Relaxed point defects in CdSe2Hg2S (P3m1)

Each is one defect in a periodic cell, named by the atoms that it adds and removes. Nearby atoms may have rearranged, and its site needn't be the most stable one. Unless it was free, the lattice is the bulk crystal's, which may come from another functional.

One S vacancy (Cd9Hg18S8Se18, charge +2), relaxed in r2SCAN+rVV10:
53
Lattice="-12.8212 0 0 -6.4106 -11.1035 0 -6.4106 3.7012 10.4806" pbc="T T T"
Cd -17.095 -7.424 0.055
Cd -12.803 0.02 0.07
Cd -8.565 0.019 0.068
Cd -10.687 -10.455 0.257
Cd -14.389 -4.031 0.261
Cd -6.979 -4.029 0.267
Se -12.747 -7.374 2.619
Se -8.617 -7.376 2.621
Se -10.685 -3.749 2.628
Se -17.097 -7.511 2.676
Se -14.988 -3.7 2.732
Se -6.375 -3.697 2.736
Se -4.271 -0.071 2.719
Se -8.638 0.048 2.688
Se -12.727 0.054 2.69
Hg -14.82 -1.193 3.539
Hg -6.54 -1.189 3.544
Hg -19.354 -8.576 3.621
Hg -14.834 -8.577 3.604
Hg -17.09 -5.1 3.57
Hg -10.682 -8.697 3.677
Hg -12.818 -4.95 3.68
Hg -8.545 -4.948 3.672
Hg -10.682 -1.368 3.67
Se -17.096 -4.849 6.202
Se -15.005 -1.256 6.186
Se -6.371 -1.25 6.192
Se -19.292 -8.589 6.272
Se -14.879 -8.575 6.26
Se -10.677 -8.631 6.286
Se -12.799 -4.957 6.293
Se -8.567 -4.96 6.287
Se -10.687 -1.323 6.312
Hg -10.666 1.231 6.478
Hg -19.171 -6.1 7.159
Hg -15.019 -6.091 7.164
Hg -12.93 -2.483 7.162
Hg -8.444 -2.488 7.157
Hg -14.977 1.142 7.171
Hg -6.378 1.151 7.169
Hg -10.681 -6.199 7.277
Hg -17.098 -2.444 7.298
S -19.277 -6.156 9.722
S -14.916 -6.157 9.725
S -21.386 -2.509 9.722
S -12.805 -2.507 9.725
S -19.21 1.282 9.728
S -14.98 1.28 9.729
S -23.506 -6.166 9.796
S -17.095 -2.448 9.807
Cd -19.256 -3.712 10.457
Cd -14.934 -3.713 10.46
Cd -17.096 0.051 10.465

One Se vacancy (Cd9Hg18S9Se17, charge +2), relaxed in r2SCAN+rVV10:
53
Lattice="-12.8212 0 0 -6.4106 -11.1035 0 -6.4106 3.7012 10.4806" pbc="T T T"
Cd -17.03 -7.361 0.013
Cd -8.609 -7.363 0.014
Cd -12.82 -0.078 0.04
Cd -12.819 -7.384 0.065
Cd -14.915 -3.732 0.064
Cd -10.728 -3.731 0.067
Se -6.41 -3.608 2.606
Se -8.5 -0.023 2.613
Se -4.331 -0.026 2.61
Se -12.817 -7.418 2.691
Se -8.613 -7.355 2.668
Se -17.017 -7.345 2.668
Se -14.947 -3.717 2.694
Se -10.695 -3.717 2.695
Se -12.822 -0.09 2.696
Hg -19.22 -8.64 2.907
Hg -8.478 -4.872 3.55
Hg -14.936 -8.724 3.584
Hg -10.697 -8.728 3.584
Hg -12.821 -4.971 3.62
Hg -17.163 -4.864 3.563
Hg -15.055 -1.24 3.557
Hg -10.591 -1.242 3.563
Hg -6.415 -1.224 3.739
Se -14.983 -8.54 6.226
Se -10.652 -8.542 6.226
Se -17.047 -4.971 6.213
Se -8.601 -4.97 6.204
Se -14.9 -1.262 6.21
Se -10.749 -1.262 6.214
Se -12.823 -4.932 6.255
Se -6.413 -1.194 6.327
Hg -17.066 -2.492 7.168
Hg -8.58 -2.496 7.164
Hg -6.405 1.331 7.162
Hg -14.909 -6.121 7.344
Hg -10.736 -6.12 7.344
Hg -12.826 -2.536 7.322
Hg -19.239 -5.625 7.388
Hg -15.438 0.942 7.394
Hg -10.197 0.944 7.387
S -21.337 -2.46 9.722
S -17.123 -2.458 9.725
S -19.232 1.212 9.724
S -23.534 -6.152 9.844
S -19.232 -6.179 9.799
S -14.929 -6.153 9.844
S -12.821 -2.495 9.827
S -14.972 1.223 9.809
S -10.669 1.224 9.803
Cd -21.4 -7.396 10.449
Cd -17.063 -7.397 10.446
Cd -12.819 -0.032 10.442

One Se vacancy (Cd9Hg18S9Se17, charge -2), relaxed in r2SCAN+rVV10:
53
Lattice="-12.8212 0 0 -6.4106 -11.1035 0 -6.4106 3.7012 10.4806" pbc="T T T"
Cd -17.091 -7.415 0
Cd -8.548 -7.415 0.004
Cd -6.413 -3.706 0.067
Cd -19.232 -11.016 0.178
Se -12.824 -7.504 2.614
Se -17.085 -7.398 2.65
Se -8.555 0.005 2.628
Se -4.257 0.005 2.63
Se -8.562 -7.396 2.653
Se -6.411 -3.757 2.718
Se -14.925 -3.617 2.658
Se -10.724 -3.616 2.658
Se -12.817 0.451 2.836
Hg -12.823 -5.011 3.539
Hg -6.404 -1.247 3.579
Hg -14.8 -1.128 3.599
Hg -10.828 -1.124 3.593
Hg -14.996 -8.645 3.719
Hg -10.652 -8.644 3.721
Hg -17.005 -4.953 3.666
Hg -8.638 -4.949 3.662
Hg -19.232 -8.083 4.304
Se -12.826 -5.024 6.23
Se -17.135 -4.977 6.312
Se -8.518 -4.981 6.31
Se -10.685 -1.156 6.258
Se -6.412 -1.215 6.255
Se -14.957 -1.146 6.262
Se -15.203 -8.827 6.368
Se -10.436 -8.828 6.368
Hg -19.232 -6.793 6.7
Hg -14.984 -6.298 7.145
Hg -10.671 -6.301 7.143
Hg -12.825 -2.495 7.108
Hg -17.061 -2.477 7.188
Hg -8.578 -2.486 7.184
Hg -6.405 1.293 7.186
Hg -14.178 1.361 7.181
Hg -11.427 1.353 7.179
S -19.232 -6.263 9.424
S -12.821 -2.473 9.722
S -23.499 -6.181 9.752
S -14.966 -6.18 9.753
S -21.341 -2.471 9.77
S -17.121 -2.473 9.773
S -14.956 1.217 9.767
S -10.69 1.218 9.767
S -19.233 1.329 9.793
Cd -21.313 -7.41 10.449
Cd -19.231 -3.852 10.389
Cd -17.152 -7.407 10.453
Cd -17.101 0.023 10.471
Cd -8.542 0.022 10.471

One Se vacancy (Cd9Hg18S9Se17, charge -1, atomic moments summing to 0.7 μB), relaxed in r2SCAN+rVV10:
53
Lattice="-12.8212 0 0 -6.4106 -11.1035 0 -6.4106 3.7012 10.4806" pbc="T T T"
Cd -6.414 -3.699 0.037
Cd -17.121 -7.419 0.065
Cd -8.519 -7.419 0.069
Cd -19.232 -11.025 0.158
Se -12.823 -7.497 2.597
Se -14.939 -3.631 2.634
Se -10.708 -3.626 2.63
Se -8.554 0.004 2.628
Se -4.258 0.005 2.628
Se -17.13 -7.403 2.737
Se -8.521 -7.396 2.74
Se -6.41 -3.758 2.689
Se -12.82 0.363 2.842
Hg -12.819 -5.009 3.517
Hg -6.403 -1.265 3.556
Hg -14.847 -1.163 3.615
Hg -10.785 -1.155 3.608
Hg -14.983 -8.645 3.697
Hg -10.665 -8.646 3.7
Hg -17.007 -4.92 3.687
Hg -8.636 -4.91 3.684
Hg -19.236 -8.293 4.284
Se -12.824 -4.998 6.211
Se -6.41 -1.213 6.244
Se -17.195 -5.005 6.329
Se -8.459 -5.004 6.327
Se -14.945 -1.121 6.28
Se -10.695 -1.134 6.276
Se -15.157 -8.77 6.351
Se -10.481 -8.771 6.352
Hg -19.236 -6.873 6.774
Hg -12.825 -2.501 7.133
Hg -14.271 1.447 7.061
Hg -11.338 1.431 7.065
Hg -14.988 -6.237 7.171
Hg -10.664 -6.242 7.173
Hg -17.074 -2.474 7.213
Hg -8.559 -2.477 7.213
Hg -6.405 1.273 7.221
S -19.233 -6.265 9.447
S -12.821 -2.475 9.739
S -14.922 1.237 9.669
S -10.723 1.237 9.675
S -23.501 -6.173 9.771
S -14.962 -6.172 9.771
S -21.371 -2.484 9.791
S -17.091 -2.486 9.792
S -19.233 1.311 9.808
Cd -19.231 -3.838 10.38
Cd -17.062 0.024 10.433
Cd -8.58 0.024 10.436
Cd -17.145 -7.412 10.45
Cd -14.908 3.688 10.45

One Hg vacancy (Cd9Hg17S9Se18, charge -2), relaxed in r2SCAN+rVV10:
53
Lattice="-12.8212 0 0 -6.4106 -11.1035 0 -6.4106 3.7012 10.4806" pbc="T T T"
Cd -12.822 -7.407 0.025
Cd -14.961 -3.691 0.038
Cd -10.686 -3.692 0.036
Cd -8.55 0.004 0.041
Cd -4.27 0.004 0.038
Cd -6.407 -3.711 0.052
Cd -17.09 -7.405 0.162
Cd -8.561 -7.399 0.161
Cd -12.821 0.026 0.189
Se -12.814 -7.432 2.68
Se -14.987 -3.665 2.693
Se -10.665 -3.66 2.691
Se -6.411 -3.726 2.698
Se -8.546 -0.009 2.685
Se -4.264 -0.01 2.684
Se -17.372 -7.586 2.766
Se -8.277 -7.568 2.763
Se -12.817 0.427 2.785
Hg -15.099 -8.56 3.526
Hg -10.529 -8.571 3.548
Hg -17.073 -5.135 3.538
Hg -8.576 -5.122 3.544
Hg -14.757 -1.133 3.522
Hg -10.87 -1.125 3.518
Hg -12.824 -4.943 3.599
Hg -6.402 -1.26 3.634
Se -19.23 -8.64 5.869
Se -14.976 -8.656 6.234
Se -10.652 -8.66 6.247
Se -17.128 -4.942 6.237
Se -8.522 -4.938 6.241
Se -14.958 -1.196 6.228
Se -10.685 -1.197 6.227
Se -12.826 -4.929 6.267
Se -6.412 -1.222 6.3
Hg -19.238 -6.391 7.155
Hg -14.993 -6.195 7.208
Hg -10.66 -6.194 7.203
Hg -17.054 -2.489 7.197
Hg -8.588 -2.483 7.206
Hg -12.821 -2.438 7.217
Hg -14.763 1.32 7.176
Hg -10.853 1.325 7.16
Hg -6.407 1.276 7.222
S -19.233 -6.169 9.728
S -14.951 1.236 9.748
S -10.691 1.238 9.74
S -23.508 -6.16 9.773
S -14.956 -6.156 9.775
S -21.383 -2.465 9.788
S -17.087 -2.463 9.781
S -12.823 -2.476 9.785
S -19.235 1.278 9.805

One Cd vacancy (Cd8Hg18S9Se18, charge -2), relaxed in r2SCAN+rVV10:
53
Lattice="-12.8212 0 0 -6.4106 -11.1035 0 -6.4106 3.7012 10.4806" pbc="T T T"
Cd -15.013 -11.051 0.001
Cd -17.075 -7.469 0.003
Cd -8.572 -7.469 0.006
Cd -14.89 -3.672 0.001
Cd -10.762 -3.677 0.001
Se -12.825 0.006 2.219
Se -12.828 -7.403 2.649
Se -6.413 -3.7 2.638
Se -17.142 -7.411 2.671
Se -8.51 -7.404 2.674
Se -14.971 -3.652 2.67
Se -10.678 -3.651 2.671
Se -8.577 -0.03 2.671
Se -4.247 -0.03 2.666
Hg -19.239 -8.895 3.572
Hg -14.992 -8.662 3.6
Hg -10.66 -8.659 3.589
Hg -17.08 -4.95 3.6
Hg -12.822 -4.918 3.592
Hg -8.565 -4.942 3.607
Hg -6.408 -1.234 3.603
Hg -14.745 -1.116 3.57
Hg -10.901 -1.112 3.566
Se -19.233 -8.65 6.221
Se -10.724 -8.613 6.245
Se -12.818 -4.971 6.248
Se -17.064 -4.948 6.25
Se -14.952 -1.228 6.225
Se -10.696 -1.223 6.223
Se -14.923 -8.597 6.252
Se -8.593 -4.952 6.254
Se -6.416 -1.171 6.252
Hg -19.236 -6.161 7.179
Hg -17.12 -2.478 7.191
Hg -12.819 -2.513 7.22
Hg -8.531 -2.481 7.191
Hg -15 1.244 7.214
Hg -10.638 1.248 7.213
Hg -14.932 -6.173 7.405
Hg -10.714 -6.204 7.409
Hg -6.415 1.261 7.414
S -19.238 -6.175 9.748
S -21.38 -2.451 9.757
S -17.092 -2.454 9.757
S -12.825 -2.477 9.778
S -14.973 1.245 9.773
S -10.681 1.245 9.772
S -23.569 -6.199 9.874
S -14.906 -6.197 9.871
S -19.235 1.324 9.876
Cd -17.051 -7.348 10.475
Cd -19.237 -3.7 10.474
Cd -12.827 0.001 10.458

One interstitial S atom (Cd9Hg18S10Se18, charge -2), relaxed in r2SCAN+rVV10:
55
Lattice="-12.8212 0 0 -6.4106 -11.1035 0 -6.4106 3.7012 10.4806" pbc="T T T"
Cd -17.093 -7.396 0.018
Cd -12.824 -7.395 0.017
Cd -2.136 -3.589 0.016
Cd -8.55 -0.006 0.018
Cd -4.198 -0.036 0.008
Cd -0.077 -0.036 0.007
S -2.136 -1.213 0.78
Se -17.111 -7.403 2.642
Se -12.816 -7.399 2.641
Se -8.555 -7.337 2.618
Se -10.652 -3.72 2.601
Se -6.451 -3.729 2.598
Se -8.545 0.007 2.643
Se -14.961 -3.87 2.787
Se -12.644 0.115 2.79
Se -4.44 0.106 2.791
Hg -14.944 -1.212 3.391
Hg -19.272 -8.569 3.647
Hg -14.962 -8.626 3.582
Hg -10.661 -8.576 3.642
Hg -17.152 -4.957 3.616
Hg -12.769 -4.954 3.615
Hg -10.632 -1.285 3.612
Hg -6.453 -1.293 3.599
Hg -8.553 -4.918 3.692
Se -14.964 -1.223 6.11
Se -14.951 -8.673 6.215
Se -17.151 -4.942 6.244
Se -12.765 -4.936 6.244
Se -10.665 -1.33 6.242
Se -6.438 -1.334 6.233
Se -19.268 -8.562 6.267
Se -10.645 -8.561 6.263
Se -8.548 -4.932 6.32
Hg -14.954 -6.179 7.091
Hg -10.734 1.168 7.079
Hg -6.343 1.156 7.081
Hg -17.04 -2.468 7.172
Hg -12.886 -2.463 7.174
Hg -14.956 1.182 7.169
Hg -19.225 -6.152 7.327
Hg -10.692 -6.154 7.324
Hg -8.549 -2.475 7.334
S -14.96 -5.904 9.558
S -19.014 1.116 9.564
S -10.903 1.117 9.562
S -17.12 -2.479 9.717
S -12.799 -2.48 9.718
S -14.959 1.262 9.716
S -23.533 -6.179 9.847
S -19.208 -6.179 9.85
S -21.37 -2.41 9.854
Cd -14.96 -3.609 10.445
Cd -17.018 -0.044 10.428
Cd -12.897 -0.043 10.423

One interstitial S atom (Cd9Hg18S10Se18, charge -1, atomic moments summing to 0.7 μB), relaxed in r2SCAN+rVV10:
55
Lattice="-12.8212 0 0 -6.4106 -11.1035 0 -6.4106 3.7012 10.4806" pbc="T T T"
Cd -4.287 -7.385 0.004
Cd -12.86 -0.063 0.04
Cd -4.234 -0.041 0.066
S -2.13 -1.241 0.951
Se -17.1 -7.378 2.636
Se -12.837 -7.365 2.63
Se -8.564 -7.346 2.601
Se -10.65 -3.715 2.586
Se -6.453 -3.708 2.586
Se -8.569 0.004 2.613
Se -14.963 -3.842 2.763
Se -12.656 0.123 2.812
Se -4.449 0.127 2.821
Hg -14.959 -1.19 3.51
Hg -14.96 -8.641 3.56
Hg -19.265 -8.528 3.634
Hg -10.69 -8.529 3.646
Hg -17.176 -4.933 3.611
Hg -12.751 -4.927 3.622
Hg -10.633 -1.296 3.618
Hg -6.489 -1.276 3.598
Hg -8.549 -4.926 3.674
Se -14.969 -1.225 6.141
Se -14.942 -8.687 6.191
Se -17.135 -4.964 6.238
Se -12.785 -4.951 6.246
Se -10.662 -1.315 6.243
Se -6.444 -1.33 6.228
Se -19.258 -8.562 6.253
Se -10.653 -8.553 6.263
Se -8.546 -4.936 6.302
Hg -14.958 -6.214 7.093
Hg -10.726 1.183 7.06
Hg -6.34 1.155 7.062
Hg -17.077 -2.499 7.16
Hg -12.856 -2.482 7.161
Hg -14.954 1.219 7.154
Hg -19.228 -6.156 7.325
Hg -10.686 -6.142 7.324
Hg -8.552 -2.487 7.322
S -14.962 -6.045 9.594
S -19.052 1.142 9.563
S -10.824 1.17 9.562
S -17.089 -2.488 9.707
S -12.821 -2.475 9.71
S -14.942 1.244 9.702
S -23.533 -6.171 9.846
S -19.212 -6.171 9.848
S -21.371 -2.424 9.842
Cd -14.952 -3.687 10.431
Cd -17.028 -0.038 10.41
Cd -12.844 -0.021 10.413
Cd -19.221 -3.684 10.479
Cd -8.526 0.09 10.464
Cd -14.962 3.685 10.465

One interstitial Se atom (Cd9Hg18S9Se19, charge -2), relaxed in r2SCAN+rVV10:
55
Lattice="-12.8212 0 0 -6.4106 -11.1035 0 -6.4106 3.7012 10.4806" pbc="T T T"
Cd -14.971 -11.045 0.021
Cd -10.667 -11.039 0.025
Cd -12.821 -7.406 0.054
Cd -6.401 -3.703 0.17
Se -17.011 -7.403 2.618
Se -8.637 -7.405 2.614
Se -14.926 -3.843 2.626
Se -10.718 -3.845 2.618
Se -12.822 -0.063 2.599
Se -8.513 0.101 2.648
Se -12.823 -7.404 2.713
Se -4.313 0.105 2.652
Se -6.413 -3.681 2.768
Hg -19.234 -8.636 3.368
Hg -15.049 -1.344 3.401
Hg -10.596 -1.349 3.401
Hg -17.09 -4.983 3.64
Hg -8.555 -4.986 3.638
Hg -6.412 -1.166 3.605
Hg -14.966 -8.615 3.736
Hg -10.677 -8.612 3.743
Hg -12.82 -4.951 3.751
Se -19.234 -8.45 5.931
Se -15.091 -1.277 5.979
Se -10.545 -1.283 5.976
Se -6.41 -1.288 6.235
Se -17.121 -4.937 6.261
Se -8.522 -4.938 6.259
Se -14.949 -8.638 6.364
Se -10.698 -8.633 6.368
Se -12.822 -4.871 6.368
Hg -19.232 -6.26 7.226
Hg -15.004 -6.129 7.22
Hg -10.638 -6.124 7.225
Hg -17.023 -2.451 7.165
Hg -8.613 -2.455 7.166
Hg -12.813 -2.401 7.225
Hg -6.409 1.103 7.229
Hg -14.961 1.273 7.23
Hg -10.67 1.269 7.242
Se -12.811 0.073 8.082
S -21.328 -2.49 9.713
S -17.136 -2.489 9.711
S -23.511 -6.163 9.762
S -14.951 -6.163 9.758
S -19.231 -6.141 9.751
S -19.231 1.242 9.756
S -12.821 -2.665 9.99
S -15.155 1.338 10.037
S -10.479 1.341 10.06
Cd -12.821 -7.398 10.464
Cd -23.448 -3.723 10.47
Cd -15.016 -3.722 10.466
Cd -21.297 -0.042 10.477
Cd -17.159 -0.04 10.47

One interstitial Se atom (Cd9Hg18S9Se19, charge -1, atomic moments summing to 0.7 μB), relaxed in r2SCAN+rVV10:
55
Lattice="-12.8212 0 0 -6.4106 -11.1035 0 -6.4106 3.7012 10.4806" pbc="T T T"
Cd -17.033 -7.451 0.005
Cd -12.817 -7.448 0.048
Cd -14.874 -3.754 0.042
Cd -10.763 -3.749 0.034
Cd -6.406 -3.772 0.126
Se -17.023 -7.392 2.631
Se -8.629 -7.395 2.621
Se -12.822 -0.028 2.615
Se -8.531 0.066 2.629
Se -4.297 0.068 2.628
Se -12.825 -7.407 2.698
Se -14.933 -3.761 2.671
Se -10.71 -3.765 2.664
Se -6.414 -3.685 2.721
Hg -19.237 -8.614 3.395
Hg -15.011 -1.27 3.505
Hg -10.635 -1.277 3.503
Hg -17.091 -4.962 3.626
Hg -8.553 -4.971 3.623
Hg -6.412 -1.179 3.571
Hg -14.963 -8.632 3.689
Hg -10.685 -8.63 3.69
Hg -12.82 -4.96 3.698
Se -19.235 -8.417 5.965
Se -15.109 -1.261 6.099
Se -10.521 -1.268 6.097
Se -8.537 -4.919 6.25
Se -6.408 -1.275 6.206
Se -14.91 -8.613 6.32
Se -10.731 -8.607 6.32
Se -17.108 -4.921 6.253
Se -12.822 -4.882 6.323
Hg -19.235 -6.183 7.235
Hg -14.991 -6.116 7.23
Hg -10.65 -6.109 7.234
Hg -17.091 -2.467 7.222
Hg -8.538 -2.469 7.229
Hg -15 1.317 7.171
Hg -10.631 1.308 7.179
Hg -12.807 -2.451 7.265
Hg -6.405 1.095 7.257
Se -12.816 0.118 8.016
S -23.504 -6.187 9.764
S -19.231 -6.185 9.761
S -14.96 -6.186 9.761
S -21.322 -2.5 9.761
S -17.138 -2.497 9.756
S -19.233 1.239 9.774
S -12.816 -2.682 9.949
S -15.159 1.275 9.905
S -10.481 1.269 9.923
Cd -12.822 -7.399 10.47
Cd -15.014 -3.746 10.476
Cd -14.972 3.698 10.478
Cd -10.668 3.697 10.477

One interstitial Hg atom (Cd9Hg19S9Se18, charge +2), relaxed in r2SCAN+rVV10:
55
Lattice="-12.8212 0 0 -6.4106 -11.1035 0 -6.4106 3.7012 10.4806" pbc="T T T"
Hg -16.028 -9.121 2.536
Se -12.663 -7.283 2.547
Se -17.468 -7.135 2.45
Se -8.354 -0.138 2.542
Se -8.585 -7.318 2.596
Se -14.887 -3.709 2.563
Se -10.582 -3.712 2.592
Se -6.355 -3.656 2.625
Se -12.73 0.005 2.624
Se -4.193 0.026 2.559
Hg -14.864 -1.256 3.502
Hg -10.571 -1.275 3.509
Hg -19.439 -8.7 3.609
Hg -10.558 -8.684 3.61
Hg -8.453 -4.901 3.629
Hg -12.718 -4.778 3.621
Hg -16.974 -4.747 3.702
Hg -6.003 -1.336 3.795
Hg -13.994 -8.119 4.444
Se -10.759 -1.349 6.135
Se -15.111 -1.242 6.127
Se -19.301 -8.602 6.21
Se -10.728 -8.637 6.225
Se -12.801 -4.956 6.231
Se -8.51 -4.951 6.235
Se -17.028 -4.971 6.277
Se -6.483 -1.233 6.313
Se -15.071 -8.722 6.569
Hg -13.012 -2.457 7.077
Hg -14.993 1.173 7.14
Hg -19.181 -6.153 7.195
Hg -10.631 -6.18 7.175
Hg -17.172 -2.52 7.248
Hg -8.648 -2.515 7.184
Hg -11.029 0.974 7.194
Hg -14.871 -6.145 7.322
Hg -6.338 1.188 7.336
S -12.958 -2.407 9.616
S -23.522 -6.156 9.73
S -19.293 -6.224 9.726
S -21.458 -2.465 9.72
S -15.006 1.149 9.677
S -10.719 1.227 9.691
S -14.985 -6.155 9.833
S -17.207 -2.522 9.773
S -19.244 1.237 9.844
Cd -10.841 -3.64 10.247
Cd -19.377 -3.774 10.341
Cd -15.007 3.584 10.339
Cd -17.139 -7.42 10.393
Cd -15.019 -3.677 10.44
Cd -17.128 -0.06 10.444
Cd -8.591 -0.002 10.399
Cd -12.833 -7.382 10.457
Cd -12.851 0.008 10.455

One interstitial Cd atom (Cd10Hg18S9Se18, charge +2), relaxed in r2SCAN+rVV10:
55
Lattice="-12.8212 0 0 -6.4106 -11.1035 0 -6.4106 3.7012 10.4806" pbc="T T T"
Cd -17.046 -9.887 1.9
Se -12.71 -7.349 2.608
Se -8.565 -7.33 2.603
Se -14.885 -3.727 2.604
Se -10.686 -3.739 2.598
Se -6.44 -3.703 2.611
Se -8.446 -0.083 2.647
Se -4.226 0.077 2.619
Se -17.012 -7.328 2.671
Se -12.885 0.015 2.662
Hg -14.679 -8.653 3.641
Hg -19.314 -8.485 3.646
Hg -10.614 -8.604 3.683
Hg -12.781 -4.951 3.699
Hg -8.57 -4.913 3.665
Hg -17.079 -4.703 3.656
Hg -15.149 -1.388 3.701
Hg -10.715 -1.399 3.677
Hg -6.092 -1.377 3.726
Se -19.248 -8.618 6.245
Se -15.01 -8.626 6.223
Se -17.051 -4.912 6.246
Se -10.724 -8.656 6.291
Se -12.813 -4.894 6.303
Se -8.46 -4.901 6.277
Se -14.926 -1.22 6.272
Se -10.654 -1.18 6.259
Se -6.391 -1.203 6.284
Hg -10.622 -6.153 6.99
Hg -19.141 -6.186 7.217
Hg -14.931 -6.196 7.197
Hg -17.071 -2.461 7.229
Hg -12.763 -2.424 7.222
Hg -8.542 -2.448 7.207
Hg -14.972 1.246 7.188
Hg -10.732 1.264 7.237
Hg -6.508 1.262 7.222
S -19.194 -6.123 9.748
S -14.97 -6.133 9.732
S -21.337 -2.43 9.743
S -14.941 1.223 9.729
S -23.49 -6.147 9.77
S -17.077 -2.444 9.753
S -12.827 -2.427 9.756
S -19.219 1.233 9.751
S -10.669 1.266 9.763
Cd -19.211 -3.663 10.446
Cd -14.951 -3.679 10.439
Cd -10.673 -3.563 10.435
Cd -17.077 0.012 10.433
Cd -12.796 0.031 10.442
Cd -8.543 0.025 10.437
Cd -14.834 3.654 10.396
Cd -6.504 3.667 10.421
Cd -17.083 -7.38 10.451

S in place of one Hg atom (Cd9Hg17S10Se18, charge +2), relaxed in r2SCAN+rVV10:
54
Lattice="-12.8212 0 0 -6.4106 -11.1035 0 -6.4106 3.7012 10.4806" pbc="T T T"
Cd -17.064 -7.35 0.019
Cd -8.589 -7.345 0.015
Cd -6.413 -3.689 0.008
Cd -19.233 -10.971 0.145
Se -12.823 -7.44 2.609
Se -14.911 -3.671 2.636
Se -10.733 -3.664 2.638
Se -8.487 0.053 2.596
Se -4.327 0.057 2.596
Se -17.086 -7.4 2.671
Se -8.553 -7.395 2.667
Se -6.411 -3.606 2.659
Se -12.816 0.132 2.96
Hg -17.103 -4.913 3.504
Hg -8.544 -4.91 3.499
Hg -14.977 -8.612 3.621
Hg -10.661 -8.602 3.614
Hg -12.818 -5.016 3.584
Hg -15.233 -1.298 3.684
Hg -10.405 -1.291 3.689
Hg -6.403 -1.179 3.72
S -19.229 -8.859 3.761
Se -19.23 -8.853 5.953
Se -17.037 -4.961 6.177
Se -12.819 -4.975 6.225
Se -8.602 -4.965 6.175
Se -14.926 -8.566 6.257
Se -10.712 -8.566 6.254
Se -14.949 -1.331 6.272
Se -10.687 -1.332 6.277
Se -6.412 -1.158 6.332
Hg -19.228 -6.043 7.062
Hg -8.488 -2.553 7.238
Hg -17.147 -2.543 7.232
Hg -15.219 1.063 7.211
Hg -10.418 1.063 7.211
Hg -14.935 -6.131 7.321
Hg -10.702 -6.132 7.324
Hg -12.816 -2.589 7.293
Hg -6.404 1.306 7.324
S -19.232 -6.21 9.612
S -14.945 1.242 9.713
S -10.703 1.242 9.714
S -23.5 -6.13 9.843
S -14.965 -6.127 9.841
S -12.824 -2.453 9.807
S -21.34 -2.435 9.771
S -17.132 -2.433 9.767
S -19.234 1.368 9.871
Cd -21.349 -7.405 10.421
Cd -17.113 -7.405 10.421
Cd -19.234 -3.756 10.442
Cd -17.106 0.041 10.469
Cd -8.542 0.04 10.467

S in place of one Hg atom (Cd9Hg17S10Se18, charge +1, atomic moments summing to 0.7 μB), loosely relaxed in r2SCAN+rVV10:
54
Lattice="-12.8212 0 0 -6.4106 -11.1035 0 -6.4106 3.7012 10.4806" pbc="T T T"
Cd -6.41 -3.687 0.042
Cd -19.231 -10.924 0.274
Se -12.828 -7.473 2.636
Se -17.301 -7.346 2.58
Se -8.393 -7.31 2.568
Se -14.892 -3.675 2.64
Se -10.764 -3.65 2.641
Se -8.492 0.166 2.606
Se -4.298 0.154 2.606
Se -6.407 -3.475 2.683
Se -12.804 -0.046 3.101
Hg -17.119 -4.911 3.407
Hg -8.53 -4.877 3.406
Hg -15.173 -8.418 3.511
Hg -10.486 -8.435 3.518
Hg -12.818 -5.066 3.62
Hg -15.29 -1.323 3.691
Hg -10.294 -1.313 3.705
Hg -6.394 -1.028 3.747
S -19.307 -9.127 4.025
Se -8.617 -5.052 6.116
Se -17.023 -5.046 6.118
Se -14.906 -8.576 6.171
Se -10.72 -8.585 6.177
Se -12.807 2.075 6.194
Se -12.819 -4.959 6.252
Se -10.626 -1.351 6.291
Se -15.019 -1.34 6.285
Se -6.417 -1.155 6.347
Hg -19.227 -6.062 7.052
Hg -17.193 -2.664 7.185
Hg -8.45 -2.678 7.192
Hg -12.828 -2.519 7.218
Hg -15.255 1.069 7.242
Hg -10.337 1.051 7.237
Hg -14.91 -6.201 7.345
Hg -10.728 -6.206 7.343
Hg -6.403 1.317 7.327
S -19.233 -6.221 9.597
S -21.298 -2.419 9.726
S -17.168 -2.418 9.719
S -12.819 -2.42 9.745
S -14.968 1.233 9.744
S -10.679 1.235 9.734
S -23.507 -6.11 9.855
S -14.957 -6.108 9.857
S -19.234 1.442 9.873
Cd -17.101 -7.414 10.439
Cd -15.009 -3.589 10.444
Cd -14.953 3.688 10.441
Cd -19.23 -3.773 10.477
Cd -10.631 -3.593 10.456
Cd -21.325 0.037 10.475
Cd -17.143 0.034 10.476

S in place of one Cd atom (Cd8Hg18S10Se18, charge +1, atomic moments summing to 0.7 μB), relaxed in r2SCAN+rVV10:
54
Lattice="-12.8212 0 0 -6.4106 -11.1035 0 -6.4106 3.7012 10.4806" pbc="T T T"
Cd -6.414 -3.621 0.012
Cd -10.515 -3.715 0.082
Cd -2.316 -3.716 0.084
S -12.832 -0.651 0.21
Se -12.824 -0.283 2.383
Se -12.825 -7.462 2.62
Se -17.064 -7.436 2.613
Se -8.587 -7.434 2.612
Se -8.521 0.055 2.649
Se -4.299 0.054 2.648
Se -15.011 -3.776 2.7
Se -10.639 -3.775 2.699
Se -6.415 -3.642 2.664
Hg -12.824 -5.013 3.538
Hg -17.178 -5.005 3.633
Hg -8.472 -5.004 3.631
Hg -15.098 -1.311 3.578
Hg -10.542 -1.31 3.573
Hg -14.947 -8.634 3.722
Hg -10.703 -8.635 3.72
Hg -19.237 -8.355 3.679
Hg -6.409 -1.202 3.678
Se -19.229 -8.818 6.232
Se -8.492 -4.977 6.249
Se -12.824 -4.924 6.185
Se -14.953 -1.258 6.208
Se -10.689 -1.265 6.204
Se -15.014 -8.468 6.337
Se -10.629 -8.465 6.336
Se -17.154 -4.971 6.25
Se -6.411 -1.169 6.325
Hg -6.408 1.374 6.909
Hg -19.23 -6.369 7.203
Hg -17.094 -2.523 7.176
Hg -12.821 -2.507 7.231
Hg -8.542 -2.53 7.174
Hg -15.052 1.145 7.236
Hg -10.583 1.132 7.234
Hg -14.938 -5.959 7.381
Hg -10.708 -5.956 7.383
S -19.234 -6.12 9.725
S -21.352 -2.393 9.727
S -17.118 -2.393 9.728
S -23.456 -6.036 9.827
S -15.014 -6.033 9.825
S -12.823 -2.37 9.766
S -14.939 1.334 9.766
S -10.71 1.334 9.764
S -19.236 1.11 9.988
Cd -19.235 -3.666 10.446
Cd -14.972 -3.616 10.428
Cd -10.674 -3.618 10.43
Cd -21.383 -7.278 10.455
Cd -17.084 -7.279 10.455
